Relaxed structures from a DFT study of CF3COOH adsorbed on β-Si3N4(0001) with 6.0 NH2 and 6.0 NH per nm²

They can include metastable forms and reference structures, such as a clean host or a free molecule. Learned potentials proposed many of the starting structures, and made any amorphous part.

A slab (C2F3H46N69O2Si45), relaxed in r2SCAN+rVV10 with the first 60 atoms held:
167
Lattice="13.1581 0 0 -6.5791 11.3953 0 0 0 30" pbc="T T F"
H 10.907 0.976 5
H 6.859 1.361 5
H 1.971 1.461 5
H 4.328 4.775 5
H 0.28 5.159 5
H 8.55 5.26 5
H -2.251 8.573 5
H 6.859 8.957 5
H 1.971 9.058 5
H 4.546 1.866 5.36
H -0.657 2.727 5.36
H 9.268 3.005 5.359
H -2.033 5.664 5.36
H 5.922 6.525 5.36
H 2.689 6.803 5.359
H 4.546 9.463 5.36
H -0.657 10.323 5.36
H -3.89 10.602 5.359
N 8.772 0 6.197
Si 10.487 0.212 6.197
Si 7.731 1.379 6.197
Si 1.52 2.207 6.197
N -0.203 2.392 6.197
N 4.609 2.426 6.197
N 8.752 2.779 6.197
N 2.193 3.798 6.197
Si 3.908 4.011 6.197
Si 1.152 5.177 6.197
Si 8.099 6.006 6.197
N -1.97 6.225 6.197
N 6.376 6.191 6.197
N 2.173 6.577 6.197
N -4.386 7.597 6.197
Si -2.672 7.809 6.197
Si 7.731 8.975 6.197
Si 1.52 9.804 6.197
N -0.203 9.989 6.197
N 4.609 10.023 6.197
N -4.406 10.375 6.197
N 4.386 0 7.649
N 10.985 1.02 7.649
N 1.97 1.372 7.649
N 6.782 1.406 7.649
Si 5.059 1.591 7.649
Si -1.152 2.42 7.649
Si 9.251 3.586 7.649
N -2.193 3.799 7.649
N 4.406 4.818 7.649
N 0.203 5.205 7.649
N 8.549 5.171 7.649
Si -1.52 5.389 7.649
Si 5.427 6.218 7.649
Si 2.672 7.384 7.649
N 4.386 7.597 7.649
N -2.173 8.617 7.649
N 1.97 8.969 7.649
N 6.782 9.003 7.649
Si 5.059 9.188 7.649
Si -1.152 10.017 7.649
Si -3.908 11.183 7.649
N 8.771 0 9.124
Si 10.49 0.204 9.101
Si 7.737 1.39 9.105
Si 1.503 2.206 9.104
N -0.221 2.394 9.095
N 4.622 2.415 9.099
N 8.757 2.794 9.095
N 2.195 3.797 9.125
Si 3.913 3.996 9.09
Si 1.155 5.183 9.104
Si 8.088 6.006 9.103
N -1.961 6.21 9.097
N 6.361 6.193 9.093
N 2.184 6.585 9.099
N -4.385 7.596 9.128
Si -2.663 7.796 9.104
Si 7.741 8.987 9.1
Si 1.505 9.807 9.102
N -0.22 9.986 9.096
N 4.618 10.014 9.092
N -4.397 10.39 9.095
N 4.41 4.812 10.546
Si 5.415 6.224 10.545
N 10.986 1.004 10.553
N 1.951 1.379 10.555
N 6.799 1.413 10.56
Si 5.084 1.583 10.561
Si -1.17 2.411 10.556
Si 9.237 3.599 10.562
N 0.215 5.2 10.557
N 8.516 5.172 10.561
Si -1.504 5.384 10.561
Si 2.667 7.405 10.551
N 4.387 7.608 10.642
N -2.172 8.598 10.559
N 1.959 8.98 10.557
N 6.797 9.011 10.554
Si 5.079 9.195 10.551
Si -1.167 10.002 10.558
Si -3.912 11.204 10.558
N 4.387 0.002 10.65
N 10.956 3.8 10.65
N -0.167 2.415 11.933
N 4.582 2.465 11.943
N 8.735 2.728 11.943
N -2.006 6.255 11.944
N 2.166 6.521 11.925
N -0.163 10.003 11.941
N 4.57 10.058 11.934
N -4.41 10.33 11.937
Si 10.477 0.236 12.023
Si 7.713 1.36 12.041
Si 1.523 2.19 12.031
Si 3.855 3.993 11.953
Si 1.132 5.162 12.033
Si 8.116 6.005 12.027
N 6.403 6.244 11.955
Si -2.682 7.825 12.029
Si 7.731 8.968 12.015
Si 1.53 9.814 12.015
N 2.181 3.795 12.154
N 8.767 7.595 12.175
N 2.198 11.392 12.168
H 9.476 2.712 12.642
H -0.521 3.053 12.642
H -2.395 5.623 12.642
H 6.145 7.038 12.55
H 4.228 9.418 12.645
H -3.671 10.315 12.639
H -0.496 10.693 12.618
H 4.218 1.842 12.665
H 2.49 6.964 12.775
H 5.358 5.324 13.15
N 10.908 1.124 13.433
N 6.745 1.228 13.446
N 2.072 1.393 13.441
N 4.494 4.822 13.432
N 8.653 5.174 13.435
N -2.269 8.731 13.431
N 6.72 8.881 13.419
N 0.203 5.1 13.47
N 2.029 8.963 13.456
H 1.751 0.455 13.622
H 11.881 1.313 13.623
H 8.322 4.234 13.594
H -1.312 8.999 13.597
H 6.1 9.661 13.584
H -0.482 5.806 13.683
H 6.103 1.933 13.784
H 3.84 5.477 13.847
H 1.383 8.259 13.791
H 7.197 0.793 14.238
H 4.738 4.092 14.207
H 2.236 9.591 14.222
H 10.399 0.899 14.275
H 2.042 1.968 14.279
H 0.666 4.731 14.291
H 8.623 5.718 14.286
H -2.753 8.502 14.286
H 7.217 8.637 14.266
O 5.026 2.991 15.21
O 2.833 3.321 15.605
F 4.594 0.382 15.737
C 3.889 2.686 15.667
C 3.867 1.309 16.394
F 2.625 0.815 16.521
F 4.386 1.419 17.631

A slab (C2F3H46N69O2Si45), relaxed in r2SCAN+rVV10 with the first 60 atoms held:
167
Lattice="13.1581 0 0 -6.5791 11.3953 0 0 0 30" pbc="T T F"
H 10.907 0.976 5
H 6.859 1.361 5
H 1.971 1.461 5
H 4.328 4.775 5
H 0.28 5.159 5
H 8.55 5.26 5
H -2.251 8.573 5
H 6.859 8.957 5
H 1.971 9.058 5
H 4.546 1.866 5.36
H -0.657 2.727 5.36
H 9.268 3.005 5.359
H -2.033 5.664 5.36
H 5.922 6.525 5.36
H 2.689 6.803 5.359
H 4.546 9.463 5.36
H -0.657 10.323 5.36
H -3.89 10.602 5.359
N 8.772 0 6.197
Si 10.487 0.212 6.197
Si 7.731 1.379 6.197
Si 1.52 2.207 6.197
N -0.203 2.392 6.197
N 4.609 2.426 6.197
N 8.752 2.779 6.197
N 2.193 3.798 6.197
Si 3.908 4.011 6.197
Si 1.152 5.177 6.197
Si 8.099 6.006 6.197
N -1.97 6.225 6.197
N 6.376 6.191 6.197
N 2.173 6.577 6.197
N -4.386 7.597 6.197
Si -2.672 7.809 6.197
Si 7.731 8.975 6.197
Si 1.52 9.804 6.197
N -0.203 9.989 6.197
N 4.609 10.023 6.197
N -4.406 10.375 6.197
N 4.386 0 7.649
N 10.985 1.02 7.649
N 1.97 1.372 7.649
N 6.782 1.406 7.649
Si 5.059 1.591 7.649
Si -1.152 2.42 7.649
Si 9.251 3.586 7.649
N -2.193 3.799 7.649
N 4.406 4.818 7.649
N 0.203 5.205 7.649
N 8.549 5.171 7.649
Si -1.52 5.389 7.649
Si 5.427 6.218 7.649
Si 2.672 7.384 7.649
N 4.386 7.597 7.649
N -2.173 8.617 7.649
N 1.97 8.969 7.649
N 6.782 9.003 7.649
Si 5.059 9.188 7.649
Si -1.152 10.017 7.649
Si -3.908 11.183 7.649
N 8.773 0.002 9.126
Si 10.492 0.199 9.101
Si 7.738 1.391 9.104
Si 1.504 2.211 9.088
N -0.219 2.392 9.095
N 4.611 2.41 9.102
N 8.757 2.795 9.095
N 2.192 3.797 9.135
Si 3.916 4.001 9.106
Si 1.159 5.193 9.103
Si 8.085 6.01 9.102
N -1.96 6.213 9.091
N 6.358 6.19 9.096
N 2.185 6.59 9.096
N -4.388 7.6 9.124
Si -2.666 7.798 9.105
Si 7.736 8.986 9.104
Si 1.507 9.806 9.102
N -0.217 9.986 9.093
N 4.62 10.011 9.096
N -4.399 10.391 9.097
Si -1.182 2.415 10.545
N 10.993 1.002 10.555
N 1.949 1.371 10.552
N 6.797 1.418 10.558
Si 5.081 1.581 10.561
Si 9.237 3.612 10.555
N 10.959 3.804 10.638
N 4.405 4.803 10.563
N 0.219 5.22 10.559
N 8.531 5.186 10.556
Si -1.505 5.39 10.553
Si 5.419 6.207 10.562
Si 2.675 7.406 10.556
N 4.393 7.601 10.649
N -2.171 8.595 10.558
N 1.958 8.975 10.553
N 6.801 9.036 10.564
Si 5.078 9.19 10.562
Si -1.158 9.992 10.557
Si -3.897 11.19 10.551
N -2.186 11.388 10.645
Si 1.513 2.275 11.94
N -0.174 2.45 11.933
N 4.543 2.443 11.934
N 8.741 2.74 11.933
N -2.008 6.249 11.933
N 6.427 6.223 11.941
N 2.183 6.533 11.94
N -0.148 10.012 11.93
N 4.565 10.057 11.942
Si 10.471 0.233 12.02
Si 7.727 1.371 12.027
Si 3.913 4.026 12.036
Si 1.142 5.189 12.027
Si 8.124 6.019 12.026
Si -2.668 7.82 12.043
Si 7.727 8.964 12.03
Si 1.543 9.807 12.02
N -4.387 10.342 11.965
N 8.773 0.002 12.165
N 2.195 3.812 12.188
N -4.379 7.612 12.168
H 9.475 2.726 12.639
H -0.495 3.17 12.584
H -2.405 5.622 12.631
H 2.926 6.503 12.638
H 6.083 6.886 12.635
H 4.145 9.427 12.627
H -3.594 10.225 12.602
H -0.506 10.655 12.634
H 4.52 1.887 12.783
H 1.738 0.288 13.184
N 10.891 1.147 13.421
N 1.811 1.294 13.439
N 6.773 1.286 13.449
N 0.148 5.097 13.435
N 8.695 5.199 13.43
N 6.735 8.908 13.436
N 2.107 8.987 13.431
N 4.351 4.898 13.452
N -2.194 8.636 13.452
H 11.854 1.405 13.562
H 8.354 4.27 13.622
H 5.33 5.117 13.566
H -0.522 5.839 13.582
H 1.773 8.046 13.582
H -1.248 8.939 13.6
H 6.042 9.633 13.552
H 6.182 2.034 13.777
H 2.744 1.407 13.96
H 1.091 1.496 14.127
H 7.211 0.83 14.234
H -2.807 8.916 14.203
H 10.444 0.865 14.281
H 3.972 4.506 14.305
H 0.66 4.903 14.286
H 8.736 5.763 14.267
H 7.246 8.752 14.296
H 2.028 9.531 14.28
O 4.051 1.433 14.836
O -3.353 10.761 15.189
C 4.057 0.268 15.322
F -0.523 10.371 15.556
C -1.284 11.303 16.194
F 6.101 0.952 16.445
F -1.643 10.777 17.369

A slab (C2F3H46N69O2Si45), relaxed in r2SCAN+rVV10 with the first 60 atoms held:
167
Lattice="13.1581 0 0 -6.5791 11.3953 0 0 0 30" pbc="T T F"
H 10.907 0.976 5
H 6.859 1.361 5
H 1.971 1.461 5
H 4.328 4.775 5
H 0.28 5.159 5
H 8.55 5.26 5
H -2.251 8.573 5
H 6.859 8.957 5
H 1.971 9.058 5
H 4.546 1.866 5.36
H -0.657 2.727 5.36
H 9.268 3.005 5.359
H -2.033 5.664 5.36
H 5.922 6.525 5.36
H 2.689 6.803 5.359
H 4.546 9.463 5.36
H -0.657 10.323 5.36
H -3.89 10.602 5.359
N 8.772 0 6.197
Si 10.487 0.212 6.197
Si 7.731 1.379 6.197
Si 1.52 2.207 6.197
N -0.203 2.392 6.197
N 4.609 2.426 6.197
N 8.752 2.779 6.197
N 2.193 3.798 6.197
Si 3.908 4.011 6.197
Si 1.152 5.177 6.197
Si 8.099 6.006 6.197
N -1.97 6.225 6.197
N 6.376 6.191 6.197
N 2.173 6.577 6.197
N -4.386 7.597 6.197
Si -2.672 7.809 6.197
Si 7.731 8.975 6.197
Si 1.52 9.804 6.197
N -0.203 9.989 6.197
N 4.609 10.023 6.197
N -4.406 10.375 6.197
N 4.386 0 7.649
N 10.985 1.02 7.649
N 1.97 1.372 7.649
N 6.782 1.406 7.649
Si 5.059 1.591 7.649
Si -1.152 2.42 7.649
Si 9.251 3.586 7.649
N -2.193 3.799 7.649
N 4.406 4.818 7.649
N 0.203 5.205 7.649
N 8.549 5.171 7.649
Si -1.52 5.389 7.649
Si 5.427 6.218 7.649
Si 2.672 7.384 7.649
N 4.386 7.597 7.649
N -2.173 8.617 7.649
N 1.97 8.969 7.649
N 6.782 9.003 7.649
Si 5.059 9.188 7.649
Si -1.152 10.017 7.649
Si -3.908 11.183 7.649
Si 10.492 0.197 9.09
Si 7.734 1.384 9.104
Si 1.509 2.208 9.103
N -0.218 2.395 9.093
N 4.618 2.412 9.097
N 8.763 2.786 9.099
N 2.194 3.797 9.128
Si 3.915 3.998 9.104
Si 1.162 5.189 9.1
Si 8.084 6.009 9.102
N -1.961 6.216 9.092
N 6.359 6.187 9.096
N 2.182 6.591 9.095
N -4.388 7.597 9.124
Si -2.668 7.8 9.101
Si 7.737 8.987 9.105
Si 1.503 9.803 9.104
N -0.221 9.991 9.095
N 4.622 10.012 9.1
N -4.402 10.391 9.096
N 2.195 11.394 9.126
N 10.99 1.013 10.546
Si -1.164 2.425 10.545
N 1.937 1.374 10.561
N 6.794 1.402 10.557
Si 5.074 1.585 10.561
Si 9.246 3.607 10.551
N -2.192 3.809 10.642
N 4.407 4.799 10.559
N 0.218 5.213 10.554
N 8.538 5.181 10.557
Si -1.5 5.396 10.551
Si 5.412 6.203 10.558
Si 2.667 7.405 10.558
N -2.173 8.601 10.553
N 1.951 8.975 10.555
N 6.799 9.01 10.561
Si 5.084 9.18 10.561
Si -1.17 10.008 10.556
Si -3.921 11.196 10.562
N 4.377 0.002 10.65
N 4.387 7.598 10.65
N 4.573 2.456 11.944
N 8.745 2.722 11.925
N 6.416 6.204 11.941
N -2.01 6.259 11.935
N 2.17 6.532 11.937
N -0.167 10.012 11.933
N 4.583 10.061 11.944
N -4.423 10.324 11.943
Si 10.434 0.194 11.953
Si 7.711 1.363 12.033
Si 1.536 2.207 12.027
N -0.177 2.445 11.956
Si 3.897 4.026 12.029
Si 1.153 5.17 12.016
Si 8.109 6.015 12.015
Si -2.682 7.832 12.023
Si 7.713 8.956 12.041
Si 1.523 9.787 12.031
N 2.188 3.796 12.175
N -4.381 7.593 12.169
N 2.181 11.391 12.154
H 4.184 1.824 12.642
H -0.434 3.24 12.55
H -2.354 5.619 12.645
H 2.908 6.516 12.639
H 6.083 6.893 12.618
H -3.683 10.309 12.642
H -0.521 10.65 12.642
H 4.219 9.439 12.666
H 9.076 3.16 12.774
H 11.937 1.526 13.153
N 11.074 1.021 13.433
N 2.074 1.376 13.435
N 4.311 4.932 13.431
N 0.141 5.082 13.419
N -2.25 8.72 13.433
N 6.745 8.825 13.447
N 2.071 8.99 13.441
N 6.783 1.301 13.471
N 8.609 5.163 13.455
H 1.743 0.435 13.594
H 5.268 5.198 13.598
H -0.48 5.862 13.583
H 1.751 8.051 13.621
H -1.277 8.909 13.622
H 6.097 2.007 13.683
H 7.966 4.454 13.786
H 6.102 9.529 13.784
H 10.418 1.672 13.852
H 11.319 0.289 14.206
H 8.809 5.79 14.224
H 7.199 8.391 14.239
H 7.247 0.934 14.291
H 2.043 1.919 14.287
H 3.827 4.701 14.286
H 0.638 4.84 14.266
H -2.758 8.495 14.276
H 2.038 9.565 14.278
O 5.019 10.584 15.211
O 2.828 10.93 15.598
C 3.879 10.289 15.668
F 4.57 7.982 15.761
C 3.846 8.919 16.407
F 2.601 8.434 16.534
F 4.362 9.037 17.645

A slab (C2F3H46N69O2Si45), relaxed in r2SCAN+rVV10 with the first 60 atoms held:
167
Lattice="13.1581 0 0 -6.5791 11.3953 0 0 0 30" pbc="T T F"
H 10.907 0.976 5
H 6.859 1.361 5
H 1.971 1.461 5
H 4.328 4.775 5
H 0.28 5.159 5
H 8.55 5.26 5
H -2.251 8.573 5
H 6.859 8.957 5
H 1.971 9.058 5
H 4.546 1.866 5.36
H -0.657 2.727 5.36
H 9.268 3.005 5.359
H -2.033 5.664 5.36
H 5.922 6.525 5.36
H 2.689 6.803 5.359
H 4.546 9.463 5.36
H -0.657 10.323 5.36
H -3.89 10.602 5.359
N 8.772 0 6.197
Si 10.487 0.212 6.197
Si 7.731 1.379 6.197
Si 1.52 2.207 6.197
N -0.203 2.392 6.197
N 4.609 2.426 6.197
N 8.752 2.779 6.197
N 2.193 3.798 6.197
Si 3.908 4.011 6.197
Si 1.152 5.177 6.197
Si 8.099 6.006 6.197
N -1.97 6.225 6.197
N 6.376 6.191 6.197
N 2.173 6.577 6.197
N -4.386 7.597 6.197
Si -2.672 7.809 6.197
Si 7.731 8.975 6.197
Si 1.52 9.804 6.197
N -0.203 9.989 6.197
N 4.609 10.023 6.197
N -4.406 10.375 6.197
N 4.386 0 7.649
N 10.985 1.02 7.649
N 1.97 1.372 7.649
N 6.782 1.406 7.649
Si 5.059 1.591 7.649
Si -1.152 2.42 7.649
Si 9.251 3.586 7.649
N -2.193 3.799 7.649
N 4.406 4.818 7.649
N 0.203 5.205 7.649
N 8.549 5.171 7.649
Si -1.52 5.389 7.649
Si 5.427 6.218 7.649
Si 2.672 7.384 7.649
N 4.386 7.597 7.649
N -2.173 8.617 7.649
N 1.97 8.969 7.649
N 6.782 9.003 7.649
Si 5.059 9.188 7.649
Si -1.152 10.017 7.649
Si -3.908 11.183 7.649
N 8.773 0.001 9.126
Si 10.492 0.199 9.101
Si 7.738 1.391 9.104
Si 1.505 2.211 9.088
N -0.218 2.392 9.095
N 4.611 2.41 9.102
N 8.757 2.795 9.094
N 2.192 3.797 9.135
Si 3.916 4.001 9.106
Si 1.159 5.193 9.103
Si 8.085 6.01 9.102
N -1.96 6.213 9.091
N 6.358 6.19 9.096
N 2.185 6.59 9.097
N -4.388 7.6 9.124
Si -2.666 7.798 9.105
Si 7.736 8.986 9.104
Si 1.507 9.806 9.102
N -0.218 9.986 9.093
N 4.62 10.011 9.096
N -4.399 10.391 9.096
Si -1.182 2.414 10.545
N 10.993 1.002 10.555
N 1.949 1.371 10.552
N 6.797 1.418 10.558
Si 5.081 1.58 10.56
Si 9.238 3.612 10.555
N 10.96 3.804 10.638
N 4.405 4.803 10.563
N 0.219 5.219 10.559
N 8.532 5.186 10.555
Si -1.505 5.389 10.553
Si 5.419 6.208 10.562
Si 2.675 7.406 10.556
N 4.393 7.601 10.649
N -2.171 8.595 10.559
N 1.958 8.975 10.553
N 6.801 9.035 10.564
Si 5.079 9.191 10.562
Si -1.158 9.991 10.558
Si -3.897 11.19 10.55
N -2.186 11.388 10.644
Si 1.513 2.275 11.94
N -0.174 2.448 11.934
N 4.542 2.442 11.933
N 8.742 2.74 11.932
N -2.007 6.248 11.932
N 6.427 6.222 11.94
N 2.183 6.533 11.941
N -0.149 10.013 11.931
N 4.566 10.057 11.943
Si 10.47 0.233 12.021
Si 7.727 1.371 12.026
Si 3.913 4.026 12.035
Si 1.142 5.189 12.027
Si 8.124 6.018 12.026
Si -2.667 7.818 12.044
Si 7.727 8.963 12.03
Si 1.543 9.807 12.02
N -4.387 10.342 11.964
N 8.772 0.002 12.165
N 2.195 3.812 12.188
N -4.378 7.611 12.168
H 9.476 2.726 12.638
H -0.495 3.168 12.584
H -2.401 5.62 12.632
H 2.926 6.503 12.639
H 6.083 6.886 12.634
H 4.146 9.427 12.627
H -3.593 10.226 12.599
H -0.507 10.653 12.636
H 4.522 1.887 12.783
H 1.747 0.286 13.18
N 10.89 1.148 13.421
N 1.814 1.292 13.437
N 6.774 1.29 13.449
N 0.15 5.096 13.437
N 8.692 5.199 13.431
N 6.736 8.907 13.436
N 2.106 8.988 13.432
N 4.352 4.897 13.451
N -2.194 8.628 13.457
H 11.852 1.407 13.566
H 8.351 4.27 13.625
H 5.332 5.118 13.563
H -0.519 5.84 13.585
H 1.772 8.047 13.585
H -1.247 8.929 13.61
H 6.043 9.633 13.551
H 6.184 2.039 13.776
H 2.745 1.408 13.96
H 1.091 1.487 14.125
H 7.213 0.835 14.235
H -2.809 8.911 14.205
H 10.439 0.869 14.28
H 3.977 4.503 14.305
H 0.663 4.901 14.287
H 8.735 5.764 14.267
H 7.246 8.753 14.296
H 2.028 9.533 14.28
O 4.052 1.433 14.84
O -3.352 10.759 15.191
C 4.059 0.266 15.323
F -0.518 10.371 15.538
C -1.278 11.296 16.186
F 6.107 0.944 16.443
F -1.63 10.76 17.36
